Relaxed structures from a DFT study of an O vacancy in amorphous InGaZnO4 of low density (4.75 g/cm³)

They can include metastable forms and reference structures, such as a clean host or a free molecule. Learned potentials proposed many of the starting structures, and made any amorphous part.

A periodic cell (Ga24In24O95Zn24), relaxed in r2SCAN:
167
Lattice="13.8357 0 0 0 13.8357 0 0 0 13.8357" pbc="T T T"
O 8.626 8.58 0.132
O 5.37 11.478 0.2
O 6.998 5.214 0.264
O 13.392 10.211 0.283
In 2.937 7.33 0.379
O 11.799 7.91 0.609
O 10.295 11.301 0.581
O 3.167 9.484 0.679
Zn 1.51 10.483 0.654
O 0.914 7.491 0.781
Zn 8.721 4.587 0.925
Ga 8.694 10.324 0.922
O 9.809 6.114 1.274
In 11.557 9.845 1.315
O 8.779 2.784 1.554
Zn 5.805 5.542 1.648
Zn 8.101 13.374 1.615
O 13.321 5.417 1.812
O 4.194 6.697 1.85
Zn 8.567 7.572 1.916
Zn 11.602 6.263 1.997
O 7.624 11.405 1.953
Ga 5.799 11.798 1.952
O 6.119 13.599 2.125
O 9.632 9.304 2.418
Zn 0.676 6.73 2.612
O 1.258 10.861 2.581
O 7.105 6.661 2.665
O 4.756 4.369 3.017
O 8.796 0.394 3.237
Ga 8.463 2.249 3.226
O 12.096 10.475 3.235
O 4.575 11.284 3.201
Ga 3.85 5.91 3.488
O 6.66 2.292 3.584
Ga 13.81 10.016 3.586
Ga 2.795 11.033 3.572
Ga 5.945 0.603 3.709
O 0.166 8.194 3.799
O 11.238 6.759 3.85
O 2.121 6.258 4.051
O 4.375 1.338 4.292
In 10.313 10.098 4.278
Ga 5.085 3.151 4.368
Ga 6.623 6.966 4.382
O 3.074 9.385 4.373
O 6.494 8.777 4.55
Zn 4.897 9.796 4.686
O 9.196 3.077 4.758
O 2.264 12.311 4.833
Ga 8.594 13.299 4.804
O 4.936 6.425 4.932
Zn 9.698 6.918 4.856
O 8.848 11.493 4.902
Zn 12.669 7.165 4.953
Zn 3.164 0.158 5.179
O 8.066 6.056 5.224
O 6.774 13.564 5.189
In 1.722 8.262 5.426
O 0.334 10.211 5.445
O 9.279 8.741 5.502
O 1.628 1.333 5.585
O 3.6 3.758 5.585
O 12.465 2.219 5.685
Ga 8.078 4.261 5.659
O 6.298 3.84 5.763
Zn 1.842 5.36 5.754
In 7.569 10.025 5.757
O 13.267 13.094 5.755
O 9.947 0.168 5.855
Zn 10.476 2.071 5.851
Ga 0.889 11.917 5.971
Ga 13.761 1.01 6.128
O 5.739 10.941 6.081
O 0.343 6.753 6.18
O 11.203 10.67 6.217
Ga 2.458 2.66 6.533
O 11.705 8.023 6.55
Ga 5.759 12.701 6.54
In 11.303 12.651 6.54
Zn 13.043 3.81 6.575
In 4.962 5.149 6.725
Zn 12.779 9.701 6.787
O 4.146 13.487 6.81
O 1.1 3.939 6.933
O 11.712 5.068 6.997
O 3.031 5.857 7.315
O 2.529 8.893 7.272
O 8.693 4.276 7.429
In 10 8.88 7.574
O 5.657 6.933 7.738
O 10.556 2.432 7.836
O 7.929 9.665 7.829
O 0.946 11.705 7.785
In 12.772 6.783 7.86
O 13.772 1.142 8.029
O 3.047 1.939 8.098
Ga 10.475 4.253 8.12
O 6.571 12.836 8.188
Zn 11.903 1.337 8.328
O 9.023 7.184 8.326
In 3.759 7.631 8.307
O 5.3 3.92 8.52
O 13.471 9.027 8.473
Zn 1.429 9.908 8.496
O 11.774 13.214 8.483
In 7.319 3.691 8.832
In 1.768 5.088 8.849
In 3.648 13.716 8.794
In 7.104 7.893 8.851
Zn 7.743 11.249 8.852
O 10.837 10.178 9.134
In 0.15 13.16 9.078
O 13.657 5.456 9.206
O 9.036 12.685 9.15
Ga 4.011 2.889 9.337
O 3.852 11.567 9.254
Ga 7.623 13.807 9.341
O 7.417 1.769 9.599
O 11.604 7.41 9.594
O 10.74 4.774 9.838
O 2.46 6.881 9.805
O 5.008 8.561 9.864
Ga 12.202 9.141 9.871
Ga 5.019 10.433 10.044
O 1.985 13.4 10.044
In 10.829 12.108 10.095
O 4.609 1.356 10.192
O 2.85 3.985 10.237
In 9.407 6.423 10.247
O 7.767 4.999 10.322
O 6.761 10.744 10.437
O 1.624 9.752 10.453
O 12.916 12.361 10.691
O 7.818 7.807 10.82
In 12.46 5.922 10.868
In 2.512 11.627 11.027
Ga 6.209 1.474 11.103
Ga 1.739 7.992 11.076
O 6.817 13.57 11.103
Ga 4.991 7.607 11.572
O 12.457 9.485 11.624
Zn 3.311 5.109 11.736
O 5.134 5.795 11.655
O 4.377 10.95 11.771
O 0.243 7.156 11.856
O 10.541 6.378 12.005
In 6.973 4.633 12.183
O 3.24 7.973 12.2
In 6.427 11.917 12.248
Zn 7.678 9.033 12.27
In 13.446 11.178 12.251
O 6.606 2.555 12.453
O 12.657 4.64 12.519
Zn 10.758 4.429 12.589
In 9.734 12.433 12.711
O 5.761 8.747 12.801
O 1.53 11.62 12.841
O 9.094 3.732 12.865
O 8.128 10.946 12.896
O 2.335 5.386 13.316
Zn 13.292 8.338 13.253
Ga 4.478 9.967 13.391
Zn 10.133 7.371 13.548
Zn 8.374 2.021 13.565
O 8.603 0.087 13.687
In 0.304 5.535 13.709

A periodic cell (Ga24In24O95Zn24), relaxed in HSE06:
167
Lattice="13.8357 0 0 0 13.8357 0 0 0 13.8357" pbc="T T T"
O 8.63 8.583 0.12
O 5.37 11.468 0.188
O 7 5.2 0.267
O 13.381 10.233 0.271
In 2.913 7.313 0.37
O 11.801 7.926 0.608
O 3.131 9.472 0.627
Zn 1.504 10.531 0.645
O 10.298 11.287 0.569
O 0.903 7.454 0.775
Zn 8.731 4.578 0.912
Ga 8.697 10.321 0.909
O 9.807 6.117 1.273
In 11.555 9.848 1.312
O 8.808 2.785 1.569
Zn 5.8 5.551 1.645
Zn 8.115 13.365 1.617
O 13.311 5.403 1.815
O 4.163 6.681 1.837
Zn 8.55 7.568 1.891
O 7.618 11.4 1.927
Ga 5.799 11.802 1.936
Zn 11.589 6.246 2.023
O 6.126 13.595 2.128
O 9.63 9.314 2.416
Zn 0.676 6.718 2.615
O 1.261 10.868 2.584
O 7.078 6.695 2.664
O 4.745 4.363 3.013
O 8.796 0.394 3.245
Ga 8.471 2.25 3.232
O 12.093 10.453 3.228
O 4.569 11.265 3.168
Ga 3.846 5.902 3.485
O 6.668 2.299 3.578
Ga 13.81 10.02 3.581
Ga 2.795 11.043 3.576
Ga 5.959 0.613 3.704
O 0.172 8.2 3.799
O 11.241 6.724 3.88
O 2.125 6.256 4.056
O 4.388 1.338 4.286
In 10.301 10.113 4.267
Ga 5.085 3.153 4.364
Ga 6.622 6.96 4.39
O 3.073 9.407 4.388
O 6.489 8.763 4.609
Zn 4.908 9.815 4.681
O 9.192 3.073 4.768
O 2.271 12.321 4.835
Ga 8.597 13.3 4.809
O 4.939 6.403 4.927
Zn 9.706 6.926 4.89
O 8.835 11.49 4.89
Zn 12.672 7.187 4.96
Zn 3.171 0.174 5.194
O 8.071 6.041 5.21
O 6.782 13.582 5.19
In 1.721 8.28 5.422
O 0.333 10.223 5.435
O 9.293 8.759 5.512
O 1.632 1.342 5.602
O 3.607 3.754 5.591
O 12.479 2.225 5.664
Ga 8.075 4.255 5.671
O 13.279 13.106 5.744
O 9.964 0.155 5.848
Zn 10.491 2.065 5.841
O 6.295 3.845 5.755
Zn 1.846 5.377 5.769
In 7.575 10.029 5.767
Ga 0.893 11.924 5.963
Ga 13.763 1.019 6.128
O 5.761 10.97 6.063
O 0.352 6.781 6.188
O 11.215 10.692 6.181
Ga 2.453 2.678 6.539
Ga 5.774 12.721 6.546
In 11.331 12.656 6.516
Zn 13.036 3.814 6.564
O 11.702 8.029 6.569
In 4.967 5.14 6.727
Zn 12.77 9.712 6.783
O 4.161 13.5 6.831
O 1.095 3.95 6.934
O 11.717 5.077 7.018
O 3.045 5.836 7.332
O 2.541 8.884 7.262
O 8.685 4.26 7.447
In 9.997 8.871 7.584
O 10.588 2.445 7.824
O 5.655 6.927 7.752
O 7.931 9.662 7.832
O 0.938 11.715 7.776
In 12.781 6.789 7.861
O 13.746 1.121 8.027
O 3.046 1.953 8.1
Ga 10.477 4.256 8.126
O 6.619 12.841 8.172
O 9.026 7.188 8.342
In 3.758 7.623 8.296
Zn 11.876 1.303 8.363
O 5.32 3.907 8.516
O 13.475 9.048 8.465
Zn 1.439 9.911 8.485
O 11.758 13.187 8.471
In 7.106 7.89 8.841
In 3.634 13.73 8.801
In 7.326 3.681 8.859
In 1.769 5.098 8.86
Zn 7.741 11.246 8.867
O 10.841 10.171 9.121
In 0.149 13.157 9.075
O 13.665 5.471 9.206
O 9.024 12.678 9.227
Ga 4.014 2.898 9.33
O 3.863 11.595 9.278
Ga 7.615 13.803 9.371
O 7.406 1.763 9.621
O 11.629 7.415 9.592
O 10.733 4.778 9.844
O 2.434 6.909 9.764
O 4.988 8.552 9.866
Ga 12.214 9.146 9.86
O 1.977 13.393 10.033
Ga 4.992 10.419 10.056
In 10.836 12.093 10.096
O 4.599 1.364 10.189
O 2.861 3.999 10.23
In 9.392 6.411 10.255
O 7.77 4.976 10.352
O 1.665 9.758 10.44
O 6.731 10.739 10.434
O 12.909 12.402 10.696
O 7.814 7.806 10.798
In 12.475 5.943 10.865
In 2.507 11.637 11.03
Ga 6.187 1.467 11.116
Ga 1.736 7.997 11.06
O 6.779 13.563 11.117
Ga 4.973 7.586 11.566
O 12.483 9.522 11.6
O 5.131 5.775 11.672
Zn 3.316 5.063 11.78
O 0.239 7.18 11.845
O 4.356 10.939 11.776
O 10.54 6.378 11.991
In 6.96 4.608 12.199
O 3.223 7.906 12.192
In 6.421 11.897 12.237
Zn 7.663 9.017 12.27
In 13.419 11.22 12.259
O 6.589 2.548 12.459
Zn 10.761 4.413 12.519
O 12.67 4.648 12.494
In 9.746 12.423 12.71
O 5.741 8.734 12.786
O 1.503 11.657 12.823
O 9.107 3.713 12.864
O 8.127 10.951 12.882
O 2.309 5.349 13.338
Zn 13.297 8.35 13.253
Ga 4.475 9.96 13.39
Zn 8.416 2.011 13.579
Zn 10.15 7.36 13.552
O 8.652 0.082 13.696
In 0.291 5.504 13.725
